Relaxed structures from a DFT study of an O vacancy near the interface of amorphous HfO2 on amorphous InGaZn4O7

They can include metastable forms and reference structures, such as a clean host or a free molecule. Learned potentials proposed many of the starting structures, and made any amorphous part.

A reaction's end (Ga11HHf40In11O156Zn44, charge +1), relaxed in r2SCAN:
263
Lattice="11 0 0 0 11 0 0 0 26.5684" pbc="T T T"
O 4.362 8.582 0.127
O 2.909 6.472 0.648
O 10.901 7.122 0.581
In 1.53 2.522 0.8
O 6.734 8.969 0.939
O 9.694 9.514 0.893
Zn 7.315 7.116 1.146
Zn 0.146 10.8 1.052
O 6.152 5.552 1.305
Zn 5.885 1.785 1.436
O 1.306 4.465 1.458
Zn 2.835 8.363 1.463
O 1.831 9.957 1.511
O 5.156 10.971 1.54
In 7.962 10.513 1.602
O 10.883 1.596 1.982
Zn 4.407 6.027 1.96
Zn 3.309 0.044 2.158
Zn 10.155 7.961 2.209
O 7.81 1.455 2.291
O 2.649 1.866 2.437
O 5.426 3.24 2.585
O 8.916 4.14 2.646
Zn 5.519 9.143 2.564
Ga 9.318 2.374 2.735
Zn 6.942 4.375 2.678
O 8.415 7.266 2.79
O 4.213 7.798 2.869
Zn 1.474 5.17 3.209
O 3.455 5.409 3.589
O 0.126 6.512 3.645
O 7.048 9.964 3.59
Zn 0.997 1.843 3.68
In 3.75 3.216 3.724
O 10.266 9.178 3.921
O 4.002 10.577 4.005
In 9.061 5.716 4.11
Zn 5.793 0.248 4.39
O 1.731 3.515 4.418
O 9.977 1.887 4.478
Zn 8.214 8.712 4.482
O 7.113 4.89 4.602
Ga 3.604 7.026 4.614
O 2.196 8.363 4.564
Zn 10.158 10.956 4.704
Ga 0.418 7.957 4.768
O 5.04 2.067 5.024
O 1.291 0.313 5.073
Ga 2.748 10.033 5.164
Zn 6.386 3.368 5.444
O 8.3 7.205 5.67
O 5.06 7.39 5.683
O 10.074 4.964 5.85
Zn 1.07 4.686 5.89
Zn 9.589 3.067 6.076
Zn 6.546 6.162 6.064
O 8.904 10.405 6.083
O 2.406 6.096 6.194
O 6.015 10.838 6.384
Ga 1.213 1.356 6.628
O 0.122 7.95 6.581
O 7.795 2.424 6.705
Zn 4.701 1.307 6.761
Zn 5.345 8.968 6.775
Ga 7.694 0.506 6.927
O 0.486 3 6.91
O 5.399 4.52 6.852
O 3.29 9.5 6.886
In 9.502 6.576 7.314
Zn 10.199 9.581 7.342
O 2.881 1.142 7.401
Zn 3.755 5.328 7.413
Zn 2.021 7.685 7.534
O 0.138 0.295 7.696
O 7.684 5.531 7.961
In 6.657 3.665 8.374
O 6.324 8.336 8.357
O 5.284 2.048 8.474
Ga 2.692 10.465 8.48
O 7.726 0.284 8.74
Zn 0.677 3.916 8.69
O 10.753 5.62 8.727
O 3.529 6.895 8.72
O 9.401 8.418 8.734
O 2.64 4.167 8.86
O 1.501 9.09 8.88
Zn 3.347 2.375 9.152
Ga 0.274 0.951 9.422
Zn 5.769 0.581 9.62
In 6.781 6.508 9.566
Zn 4.602 8.326 9.562
O 4.231 10.255 9.611
O 2.069 0.792 9.83
O 10.705 2.627 9.779
In 7.717 9.386 9.8
O 5.407 4.941 10.032
In 10.923 8.967 10.269
Zn 8.337 1.353 10.44
O 7.441 3.127 10.372
In 3.349 5.56 10.373
O 10.138 10.938 10.401
Ga 10.322 5.955 10.459
O 8.471 6.149 10.855
O 6.229 8.094 10.864
O 4.125 2.089 10.965
O 6.932 0.05 11.099
O 0.532 7.171 11.109
Zn 5.632 3.331 11.264
In 3.384 0.01 11.52
O 9 8.931 11.495
Zn 8.456 4.301 11.605
O 3.752 7.332 11.572
Zn 10.784 2.656 11.726
O 10.48 4.586 11.701
O 1.634 9.883 12.011
O 2.439 4.626 12.063
Zn 2.047 7.999 12.171
O 9.152 1.604 12.342
Zn 2.774 2.678 12.31
Zn 9.53 10.641 12.303
Zn 8.324 7.439 12.499
Ga 5.214 8.053 12.491
O 4.788 9.858 12.681
O 1.07 1.972 12.952
Zn 6.534 10.809 12.964
O 5.2 3.867 13.104
Zn 0.647 5.413 13.058
O 3.67 1.122 13.417
O 6.536 7.065 13.351
O 8.19 4.143 13.523
Zn 3.536 4.965 13.635
O 1.529 7.037 13.784
Zn 1.177 10.736 13.751
O 6.682 1.595 13.884
Ga 8.387 2.329 13.909
Zn 6.446 5.118 13.875
O 9.55 6.728 13.853
O 10.27 9.947 13.955
Zn 10.847 8.063 14.345
O 7.314 9.586 14.269
H 4.061 6.164 14.435
Hf 4.877 2.261 14.578
O 10.949 4.34 14.606
Zn 4.147 10.277 14.648
O 2.901 3.38 14.783
O 4.63 8.28 14.803
Hf 0.895 2.556 14.958
O 2.34 9.595 14.959
O 9.638 1.833 15.22
Hf 9.271 5.29 15.274
Hf 2.737 7.54 15.437
Hf 6.608 7.887 15.44
O 1.091 0.676 15.503
O 7.239 5.918 15.503
Hf 8.867 10.239 15.475
O 4.797 0.747 15.958
O 5.154 3.758 15.986
O 0.72 7.957 16.132
O 8.567 8.336 16.146
O 8.142 3.835 16.22
O 7.689 0.573 16.478
O 2.696 5.904 16.609
O 1.505 3.046 16.836
O 10.335 9.978 16.794
Hf 3.231 4.13 16.89
O 6.077 9.318 16.948
Hf 1.411 10.142 16.866
O 5.548 6.742 17.001
O 9.758 5.997 17.08
Hf 8.762 2.204 17.23
O 3.024 8.642 17.248
Hf 6.521 4.823 17.307
Hf 10.238 7.924 17.528
Hf 5.937 0.3 17.618
O 1.889 0.612 18.127
Hf 4.781 8.244 18.058
O 10.166 3.512 18.163
O 10.094 1.021 18.343
O 7.166 2.856 18.281
O 4.696 4.391 18.385
Hf 0.799 2.191 18.583
O 7.627 5.823 18.744
O 0.614 9.113 18.662
O 4.783 10.116 18.882
O 7.447 0.301 19.024
O 8.854 8.625 18.97
O 2.202 3.904 19.145
O 5.076 1.625 19.197
Hf 9.487 5.119 19.197
O 0.174 6.541 19.215
Hf 9.265 10.613 19.608
O 5.592 7.526 19.811
Hf 4.131 3.346 20.05
Hf 7.134 2.044 20.303
Hf 7.636 7.705 20.311
O 8.55 3.628 20.41
Hf 1.558 5.505 20.351
Hf 4.333 0.088 20.539
Hf 1.148 8.839 20.494
O 0.502 2.026 20.586
O 2.636 7.38 20.614
O 2.405 10.367 20.671
O 8.883 1.122 20.892
O 10.773 4.64 20.896
O 8.878 6.386 20.997
O 10.811 10.339 21.034
O 3.25 1.769 21.078
O 5.837 3.485 21.093
O 3.384 4.844 21.32
O 8.263 9.531 21.286
O 6.093 0.588 21.455
Hf 9.865 2.743 21.654
Hf 4.621 7.387 21.66
O 4.692 9.462 21.799
Hf 1.533 0.821 21.889
O 10.944 7.876 22.037
O 6.655 7.979 22.177
O 1.296 5.79 22.453
O 5.657 5.883 22.594
Hf 10.038 5.924 22.61
O 7.783 2.552 22.706
Hf 6.546 10.039 22.685
O 1.544 3.019 22.885
Hf 9.89 9.848 22.878
O 10.773 1.068 23.038
Hf 6.444 4.078 22.997
O 1.44 9.646 22.997
O 10.172 3.927 23.316
Hf 2.776 4.441 23.254
O 3.531 7.401 23.368
O 8.154 5.464 23.496
Hf 1.488 7.62 23.498
O 4.551 3.424 23.629
O 8.245 10.848 23.572
O 2.524 0.826 23.705
O 8.861 8.174 23.739
Hf 7.037 7.1 24.11
O 5.681 0.594 24.246
O 10.896 6.699 24.547
O 6.039 8.918 24.499
Hf 0.36 2.459 24.558
Hf 7.682 1.467 24.663
O 2.388 5.697 24.837
O 10.696 9.701 24.802
Hf 4.053 1.804 24.867
O 7.093 3.542 25.011
Zn 9.018 4.122 25.017
Hf 1.799 10.4 24.972
O 9.444 2.065 25.217
O 5.54 6.084 25.223
O 2.074 8.401 25.302
O 2.32 2.958 25.414
Hf 3.863 7.146 25.464
Hf 9.797 8.109 25.689
O 3.608 0.001 25.831
O 10.896 4.111 25.803
O 8.115 7.047 25.919
O 0.825 0.898 26.023
Hf 5.518 10.155 26.108
O 7.23 0.376 26.331
Zn 5.837 4.38 26.302
O 4.994 2.599 26.423
Hf 1.037 5.659 26.426

A reaction's end (Ga11HHf40In11O156Zn44, charge +1), relaxed in r2SCAN:
263
Lattice="11 0 0 0 11 0 0 0 26.5684" pbc="T T T"
O 4.351 8.578 0.131
O 10.889 7.119 0.585
O 2.897 6.469 0.656
In 1.529 2.518 0.803
O 6.724 8.966 0.943
O 9.684 9.512 0.893
Zn 0.137 10.797 1.058
Zn 7.306 7.115 1.151
O 6.146 5.549 1.304
Zn 5.881 1.78 1.436
O 1.299 4.458 1.462
Zn 2.826 8.358 1.474
O 1.824 9.953 1.507
O 5.15 10.968 1.542
In 7.953 10.508 1.607
O 10.882 1.592 1.982
Zn 4.404 6.024 1.961
Zn 3.302 0.037 2.159
Zn 10.15 7.961 2.212
O 7.808 1.452 2.293
O 2.649 1.859 2.434
O 5.429 3.236 2.585
O 8.919 4.138 2.635
Zn 5.508 9.14 2.574
Ga 9.316 2.371 2.732
Zn 6.944 4.372 2.672
O 8.41 7.264 2.789
O 4.206 7.791 2.869
Zn 1.474 5.165 3.211
O 3.455 5.398 3.582
O 0.126 6.51 3.64
O 7.044 9.96 3.591
Zn 0.995 1.836 3.68
In 3.75 3.21 3.721
O 10.265 9.175 3.919
O 4.003 10.565 4.002
In 9.063 5.711 4.104
Zn 5.793 0.246 4.39
O 1.732 3.506 4.414
O 9.976 1.883 4.473
Zn 8.21 8.707 4.481
O 7.119 4.884 4.594
Ga 3.597 7.013 4.617
O 2.196 8.361 4.562
Zn 10.155 10.954 4.698
Ga 0.419 7.953 4.764
O 5.038 2.058 5.019
O 1.292 0.306 5.069
Ga 2.749 10.028 5.165
Zn 6.386 3.361 5.43
O 8.306 7.2 5.664
O 5.065 7.384 5.67
O 10.077 4.957 5.842
Zn 1.072 4.676 5.884
Zn 9.59 3.061 6.072
Zn 6.548 6.155 6.055
O 8.899 10.403 6.077
O 2.408 6.088 6.167
O 6.014 10.834 6.383
Ga 1.214 1.349 6.624
O 0.127 7.945 6.578
O 7.796 2.418 6.697
Zn 4.701 1.306 6.76
O 5.401 4.508 6.835
Zn 5.343 8.961 6.764
Ga 7.691 0.504 6.924
O 0.484 2.992 6.904
O 3.292 9.495 6.887
In 9.508 6.565 7.306
Zn 10.198 9.578 7.324
O 2.881 1.134 7.398
Zn 3.755 5.31 7.391
Zn 2.024 7.68 7.522
O 0.135 0.29 7.69
O 7.686 5.526 7.937
In 6.665 3.657 8.356
O 6.308 8.332 8.353
O 5.285 2.046 8.471
Ga 2.697 10.461 8.485
O 7.722 0.287 8.741
Zn 0.679 3.91 8.682
O 10.75 5.61 8.729
O 3.524 6.876 8.678
O 9.388 8.416 8.712
O 2.641 4.154 8.843
O 1.508 9.083 8.879
Zn 3.344 2.366 9.152
Ga 0.278 0.949 9.416
In 6.788 6.499 9.541
Zn 4.578 8.313 9.541
Zn 5.765 0.584 9.624
O 4.236 10.25 9.628
O 2.071 0.782 9.827
O 10.71 2.625 9.779
In 7.716 9.389 9.783
O 5.409 4.943 10.017
In 10.906 8.95 10.232
In 3.347 5.561 10.349
Zn 8.333 1.356 10.434
O 7.457 3.132 10.357
O 10.144 10.929 10.388
Ga 10.332 5.937 10.467
O 8.474 6.132 10.846
O 6.273 8.09 10.851
O 4.134 2.071 10.962
O 6.924 0.039 11.108
O 0.535 7.175 11.087
Zn 5.648 3.324 11.234
In 3.396 0.015 11.53
O 3.752 7.419 11.454
O 9.009 8.928 11.481
Zn 8.459 4.293 11.625
Zn 10.809 2.653 11.725
O 10.489 4.585 11.725
O 2.485 4.672 12.085
O 1.671 9.897 12.058
Zn 2.047 7.992 12.153
O 9.16 1.617 12.327
Zn 2.831 2.741 12.317
Zn 9.531 10.649 12.275
Ga 5.234 8.045 12.414
Zn 8.316 7.43 12.462
O 4.777 9.816 12.804
O 1.118 2.002 12.941
Zn 6.534 10.789 12.973
O 5.233 3.814 13.075
Zn 0.741 5.35 13.051
O 3.695 1.135 13.428
O 6.555 7.135 13.37
O 8.172 4.136 13.544
Zn 3.7 5.171 13.635
O 1.435 7.075 13.765
Zn 1.171 10.724 13.765
O 6.688 1.558 13.903
Ga 8.376 2.316 13.899
Zn 6.402 5.157 13.882
O 9.476 6.723 13.878
O 10.267 9.976 13.936
Zn 10.745 8.087 14.268
O 7.33 9.614 14.309
H 4.488 6.921 14.481
Hf 4.915 2.312 14.577
O 10.961 4.295 14.614
Zn 4.043 10.465 14.628
O 2.952 3.374 14.805
O 4.534 7.899 14.822
Hf 1.018 2.581 14.946
O 2.393 9.592 15.028
O 9.528 1.677 15.232
Hf 9.277 5.267 15.272
O 1.103 0.685 15.491
O 7.257 5.918 15.516
Hf 2.503 7.52 15.507
Hf 6.695 7.904 15.473
Hf 8.874 10.369 15.459
O 4.754 0.814 15.992
O 5.199 3.781 15.999
O 0.606 7.97 16.109
O 8.162 3.823 16.235
O 8.544 8.398 16.188
O 7.621 0.569 16.532
O 2.723 5.905 16.652
O 5.916 9.329 16.84
O 10.309 10.018 16.782
O 1.538 3.054 16.858
Hf 3.272 4.12 16.89
Hf 1.376 10.179 16.905
O 9.741 6.018 17.08
O 5.636 6.751 17.071
Hf 8.728 2.193 17.262
Hf 6.542 4.834 17.334
O 2.93 8.61 17.31
Hf 10.15 7.956 17.541
Hf 5.885 0.294 17.628
Hf 4.726 8.218 18.048
O 1.871 0.629 18.141
O 10.163 3.522 18.168
O 7.162 2.892 18.319
O 10.078 1.031 18.365
O 4.698 4.381 18.4
Hf 0.78 2.221 18.601
O 0.531 9.144 18.667
O 7.639 5.844 18.79
O 4.8 10.071 18.908
O 7.423 0.325 19.038
O 8.785 8.643 18.973
O 5.042 1.611 19.193
O 2.189 3.902 19.179
Hf 9.49 5.123 19.225
O 0.163 6.559 19.245
Hf 9.238 10.62 19.63
O 5.556 7.518 19.814
Hf 4.111 3.337 20.069
Hf 7.123 2.047 20.328
Hf 7.604 7.682 20.317
O 8.549 3.629 20.43
Hf 1.55 5.508 20.375
Hf 4.316 0.071 20.547
Hf 1.115 8.825 20.488
O 0.492 2.019 20.596
O 2.617 7.382 20.625
O 2.383 10.352 20.657
O 8.87 1.121 20.915
O 10.768 4.636 20.911
O 8.873 6.394 21.02
O 10.796 10.335 21.046
O 3.238 1.754 21.093
O 5.818 3.48 21.105
O 3.375 4.845 21.338
O 8.246 9.528 21.299
O 6.072 0.585 21.463
Hf 9.863 2.742 21.672
Hf 4.603 7.381 21.667
O 4.671 9.459 21.815
Hf 1.519 0.803 21.898
O 10.935 7.879 22.046
O 6.636 7.977 22.18
O 1.284 5.789 22.47
O 5.651 5.88 22.596
Hf 10.023 5.928 22.633
O 7.763 2.547 22.711
Hf 6.531 10.036 22.692
O 1.523 3.018 22.889
Hf 9.871 9.842 22.885
O 10.759 1.064 23.046
Hf 6.43 4.077 23.011
O 1.44 9.649 23.002
O 10.156 3.927 23.329
Hf 2.758 4.433 23.272
O 3.519 7.395 23.378
O 8.139 5.458 23.511
Hf 1.479 7.624 23.505
O 4.537 3.422 23.637
O 8.229 10.84 23.583
O 2.508 0.828 23.714
O 8.852 8.16 23.739
Hf 7.022 7.096 24.116
O 5.668 0.591 24.251
O 6.032 8.916 24.505
Hf 0.348 2.454 24.566
O 10.887 6.697 24.555
Hf 7.67 1.463 24.671
O 2.375 5.693 24.849
O 10.686 9.693 24.803
Hf 4.043 1.798 24.871
O 7.08 3.536 25.021
Zn 9.005 4.117 25.033
Hf 1.789 10.398 24.982
O 9.432 2.06 25.223
O 5.526 6.077 25.224
O 2.062 8.398 25.309
O 2.31 2.96 25.412
Hf 3.849 7.14 25.473
Hf 9.785 8.106 25.696
O 10.883 4.107 25.812
O 3.597 10.997 25.836
O 8.102 7.045 25.923
O 0.816 0.897 26.027
Hf 5.507 10.15 26.116
O 7.219 0.375 26.337
Zn 5.823 4.374 26.31
O 4.977 2.596 26.429
Hf 1.025 5.654 26.435

A reaction's end (Ga11HHf40In11O156Zn44, charge +1), relaxed in HSE06:
263
Lattice="11 0 0 0 11 0 0 0 26.5684" pbc="T T T"
O 4.362 8.582 0.107
O 2.908 6.474 0.625
O 10.902 7.121 0.569
In 1.533 2.523 0.795
O 6.731 8.964 0.932
O 9.69 9.514 0.895
Zn 0.15 10.802 1.046
Zn 7.315 7.106 1.133
O 6.141 5.547 1.303
Zn 5.889 1.776 1.42
O 1.312 4.464 1.434
Zn 2.833 8.368 1.434
O 1.831 9.96 1.517
O 5.146 10.964 1.526
In 7.954 10.503 1.585
O 10.895 1.605 1.975
Zn 4.399 6.045 1.954
Zn 3.303 0.054 2.167
Zn 10.157 7.948 2.205
O 7.832 1.434 2.269
O 2.65 1.878 2.426
Zn 5.51 9.15 2.549
O 5.432 3.216 2.589
Ga 9.323 2.365 2.722
O 8.911 4.127 2.652
Zn 6.932 4.373 2.679
O 8.421 7.242 2.785
O 4.196 7.809 2.862
Zn 1.481 5.164 3.187
O 3.461 5.409 3.584
O 7.044 9.954 3.58
Zn 0.999 1.848 3.682
In 3.755 3.214 3.712
O 0.127 6.5 3.652
O 10.262 9.164 3.93
O 3.989 10.578 4.014
In 9.062 5.695 4.108
Zn 5.783 0.229 4.406
O 1.745 3.52 4.403
Zn 8.213 8.67 4.433
O 9.98 1.881 4.462
O 7.116 4.878 4.598
Ga 3.6 7.027 4.607
O 2.188 8.356 4.588
Zn 10.149 10.95 4.708
Ga 0.411 7.942 4.774
O 5.026 2.081 5.03
O 1.292 0.315 5.082
Ga 2.739 10.029 5.171
Zn 6.383 3.368 5.466
O 8.301 7.185 5.664
O 5.057 7.396 5.667
O 10.07 4.953 5.843
Zn 1.071 4.672 5.879
Zn 6.538 6.16 6.04
Zn 9.594 3.051 6.068
O 8.909 10.435 6.1
O 2.407 6.084 6.196
O 6.015 10.844 6.391
Ga 1.215 1.341 6.643
O 0.105 7.934 6.582
O 7.795 2.423 6.718
Zn 4.696 1.316 6.765
Zn 5.337 8.963 6.786
Ga 7.688 0.511 6.943
O 0.491 2.986 6.907
O 5.415 4.534 6.87
O 3.284 9.503 6.892
In 9.495 6.554 7.306
Zn 10.181 9.572 7.334
O 2.88 1.131 7.411
Zn 3.751 5.321 7.423
Zn 2.018 7.675 7.537
O 0.157 0.275 7.713
O 7.698 5.521 7.988
In 6.658 3.67 8.384
O 6.312 8.326 8.371
O 5.292 2.056 8.476
Ga 2.688 10.456 8.494
Zn 0.674 3.909 8.694
O 10.74 5.613 8.73
O 3.522 6.882 8.732
O 9.377 8.412 8.727
O 7.718 0.27 8.751
O 2.642 4.159 8.874
O 1.499 9.078 8.889
Zn 3.349 2.364 9.161
Ga 0.289 0.932 9.435
Zn 5.759 0.574 9.617
In 6.788 6.503 9.568
Zn 4.593 8.315 9.576
O 4.226 10.247 9.623
O 2.08 0.779 9.837
O 10.729 2.607 9.787
In 7.7 9.381 9.806
O 5.413 4.948 10.036
In 10.888 8.945 10.228
O 7.436 3.128 10.374
In 3.362 5.552 10.375
O 10.162 10.915 10.41
Zn 8.318 1.347 10.458
Ga 10.314 5.951 10.459
O 8.468 6.144 10.858
O 6.234 8.077 10.861
O 4.128 2.074 10.972
O 6.924 0.042 11.101
O 0.502 7.188 11.106
Zn 5.624 3.329 11.266
In 3.397 0.006 11.535
O 8.985 8.928 11.481
Zn 8.459 4.3 11.609
O 3.753 7.334 11.562
Zn 10.787 2.653 11.732
O 10.482 4.585 11.696
O 1.672 9.899 12.045
O 2.454 4.632 12.056
Zn 2.039 8.003 12.154
O 9.154 1.597 12.343
Zn 2.784 2.683 12.323
Zn 9.55 10.623 12.3
Zn 8.325 7.436 12.501
Ga 5.216 8.05 12.475
O 4.792 9.846 12.695
O 1.077 1.992 12.966
Zn 6.527 10.811 12.972
O 5.202 3.869 13.109
Zn 0.63 5.424 13.068
O 3.689 1.124 13.422
O 6.526 7.079 13.36
O 8.187 4.142 13.527
Zn 3.534 4.968 13.639
O 1.532 7.051 13.782
Zn 1.187 10.734 13.773
O 6.687 1.599 13.888
Ga 8.388 2.33 13.904
Zn 6.445 5.125 13.886
O 9.553 6.724 13.856
O 10.268 9.948 13.967
O 7.323 9.594 14.281
H 4.066 6.193 14.418
Zn 10.846 8.061 14.354
Hf 4.883 2.269 14.583
O 10.95 4.348 14.616
Zn 4.151 10.278 14.669
O 2.908 3.381 14.789
O 4.628 8.289 14.848
Hf 0.892 2.561 14.966
O 2.343 9.609 14.994
O 9.634 1.864 15.223
Hf 9.266 5.292 15.281
Hf 2.73 7.554 15.448
Hf 6.608 7.897 15.444
O 1.074 0.683 15.516
O 7.24 5.927 15.507
Hf 8.871 10.232 15.491
O 4.81 0.762 15.965
O 5.156 3.773 15.986
O 0.719 7.964 16.139
O 8.575 8.335 16.148
O 8.135 3.853 16.237
O 7.704 0.578 16.489
O 2.707 5.908 16.599
O 1.514 3.049 16.84
O 10.333 9.975 16.816
Hf 3.235 4.137 16.885
Hf 1.406 10.145 16.883
O 5.567 6.751 17.017
O 6.091 9.33 16.955
O 9.755 6.003 17.084
Hf 8.766 2.215 17.229
Hf 6.519 4.835 17.312
O 3.021 8.639 17.268
Hf 10.241 7.924 17.539
Hf 5.947 0.31 17.621
O 1.879 0.618 18.135
Hf 4.788 8.258 18.054
O 10.171 3.517 18.158
O 7.165 2.846 18.279
O 10.086 1.033 18.35
O 4.695 4.389 18.383
Hf 0.796 2.199 18.582
O 0.62 9.104 18.671
O 7.629 5.83 18.755
O 4.783 10.128 18.876
O 7.442 0.299 19.036
O 8.857 8.628 18.975
O 2.206 3.908 19.143
O 5.08 1.628 19.204
Hf 9.485 5.118 19.199
O 0.172 6.531 19.212
Hf 9.261 10.619 19.61
O 5.592 7.542 19.811
Hf 4.13 3.348 20.048
Hf 7.132 2.045 20.302
Hf 1.555 5.508 20.348
Hf 7.64 7.702 20.306
O 8.553 3.624 20.404
Hf 4.337 0.095 20.536
Hf 1.155 8.853 20.505
O 0.5 2.034 20.585
O 2.629 7.381 20.625
O 2.41 10.378 20.68
O 8.879 1.123 20.894
O 10.77 4.641 20.892
O 8.884 6.387 20.993
O 10.809 10.341 21.032
O 3.251 1.773 21.071
O 5.835 3.488 21.089
O 3.372 4.836 21.315
O 8.266 9.531 21.287
O 6.091 0.591 21.455
Hf 9.86 2.741 21.65
Hf 4.627 7.401 21.659
O 4.702 9.467 21.794
Hf 1.535 0.836 21.886
O 10.948 7.875 22.035
O 6.659 7.981 22.17
O 1.292 5.787 22.447
O 5.656 5.891 22.59
Hf 10.043 5.919 22.597
O 7.778 2.558 22.7
Hf 6.553 10.041 22.678
O 1.543 3.013 22.89
Hf 9.89 9.852 22.876
O 10.777 1.069 23.036
Hf 6.441 4.086 22.988
O 1.436 9.643 22.988
Hf 2.772 4.439 23.244
O 10.171 3.927 23.305
O 3.53 7.406 23.36
O 8.155 5.471 23.485
Hf 1.487 7.617 23.49
O 4.545 3.432 23.626
O 8.245 10.852 23.568
O 2.528 0.824 23.695
O 8.861 8.188 23.743
Hf 7.043 7.106 24.106
O 5.684 0.599 24.243
O 10.897 6.703 24.538
O 6.046 8.924 24.486
Hf 0.355 2.46 24.557
Hf 7.676 1.471 24.653
O 2.387 5.702 24.82
O 10.704 9.699 24.797
Hf 4.05 1.805 24.86
O 7.089 3.545 24.994
Zn 9.016 4.122 24.999
Hf 1.8 10.402 24.955
O 9.437 2.074 25.207
O 5.543 6.096 25.215
O 2.076 8.404 25.286
O 2.319 2.953 25.417
Hf 3.861 7.149 25.448
Hf 9.802 8.112 25.682
O 3.61 -0.001 25.81
O 10.898 4.115 25.789
O 8.124 7.047 25.911
O 0.83 0.9 26.013
Hf 5.517 10.156 26.099
O 7.226 0.375 26.322
Zn 5.832 4.384 26.286
O 4.996 2.599 26.41
Hf 1.037 5.659 26.408
